Relaxed structures: Fm-3m Pt(111) on P3121 GeO2(10-10)

4 cells of Pt(111) on 1 of GeO2(10-10), with [1-21] along [1-210]; the film is strained by +2.2% and +1.5% in the plane and −2.3% along its normal. The learned potential PET-MAD placed the film on the substrate, for up to three pairs of terminations. DFT then relaxed up to 6 Å on each side of the interface, with the rest of the substrate held and the rest of the film rigid, and the same atoms of each slab alone.

The interface (Ge15O30Pt24), relaxed in r2SCAN+rVV10:
69
Lattice="4.9275 0 0 0 5.6507 0 0 0 46.08" pbc="T T F"
O 3.991 3.279 6.725
O 3.441 0.476 6.759
Ge 3.369 4.616 7.648
Ge 4.143 1.817 7.662
O 0.864 1.375 8.01
O 1.721 4.321 8.139
Ge 0.915 5.577 9.025
O 3.461 2.227 9.201
O 4.221 4.967 9.181
O 1.617 0.401 10.531
Ge 2.655 1.804 10.682
O 1.708 3.222 11.029
O 3.76 1.395 11.985
O 4.369 4.255 12.336
Ge 1.1 3.767 12.571
Ge 3.564 0 13.027
O 1.905 5.162 13.261
O 1.296 2.372 13.613
O 4.19 0.488 14.581
Ge 0.264 1.884 14.933
O 4.19 3.279 15.284
O 1.296 1.395 16.252
O 1.905 4.255 16.604
Ge 3.564 3.767 16.838
Ge 1.1 0 17.295
O 4.369 5.162 17.529
O 3.76 2.372 17.881
O 1.726 0.488 18.848
Ge 2.727 1.884 19.2
O 1.726 3.279 19.552
O 3.76 1.395 20.519
O 4.369 4.255 20.871
Ge 1.1 3.767 21.105
Ge 3.564 0 21.559
O 1.91 5.155 21.798
O 1.292 2.366 22.135
O 4.182 0.491 23.117
Ge 0.269 1.874 23.459
O 4.201 3.297 23.767
O 1.358 1.385 24.728
Ge 3.602 3.737 25.342
O 1.958 4.324 25.253
Ge 1.238 0.145 25.966
O 4.438 5.149 26.082
O 3.909 2.299 26.27
Pt 1.61 0.792 28.202
Pt 4.05 2.261 28.248
Pt 1.603 3.622 28.344
Pt 4.068 5.09 28.253
Pt 3.277 0.819 30.477
Pt 0.803 2.21 30.477
Pt 3.315 3.666 30.52
Pt 0.829 5.056 30.536
Pt 0.003 0.832 32.702
Pt 2.463 2.235 32.686
Pt 0.001 3.645 32.73
Pt 2.473 5.069 32.722
Pt 1.632 0.83 34.901
Pt 4.096 2.243 34.901
Pt 1.632 3.655 34.901
Pt 4.096 5.068 34.901
Pt 3.272 0.831 37.096
Pt 0.809 2.244 37.096
Pt 3.272 3.657 37.096
Pt 0.809 5.069 37.096
Pt 4.912 0.834 39.33
Pt 2.448 2.247 39.33
Pt 4.912 3.66 39.33
Pt 2.448 5.072 39.33

The strained slab of Fm-3m Pt(111) alone (Pt24), relaxed in r2SCAN+rVV10:
24
Lattice="4.9275 0 0 0 5.6507 0 0 0 25.6" pbc="T T F"
Pt 1.674 0.831 7.3
Pt 4.136 2.243 7.3
Pt 1.672 3.656 7.3
Pt 4.137 5.069 7.3
Pt 3.298 0.829 9.535
Pt 0.834 2.241 9.535
Pt 3.298 3.654 9.535
Pt 0.835 5.067 9.535
Pt 4.927 0.827 11.719
Pt 2.463 2.24 11.719
Pt 4.926 3.652 11.719
Pt 2.463 5.065 11.719
Pt 1.637 0.826 13.898
Pt 4.101 2.239 13.898
Pt 1.637 3.652 13.898
Pt 4.101 5.064 13.898
Pt 3.277 0.828 16.093
Pt 0.814 2.241 16.093
Pt 3.277 3.653 16.093
Pt 0.814 5.066 16.093
Pt 4.917 0.831 18.327
Pt 2.453 2.244 18.327
Pt 4.917 3.656 18.327
Pt 2.453 5.069 18.327
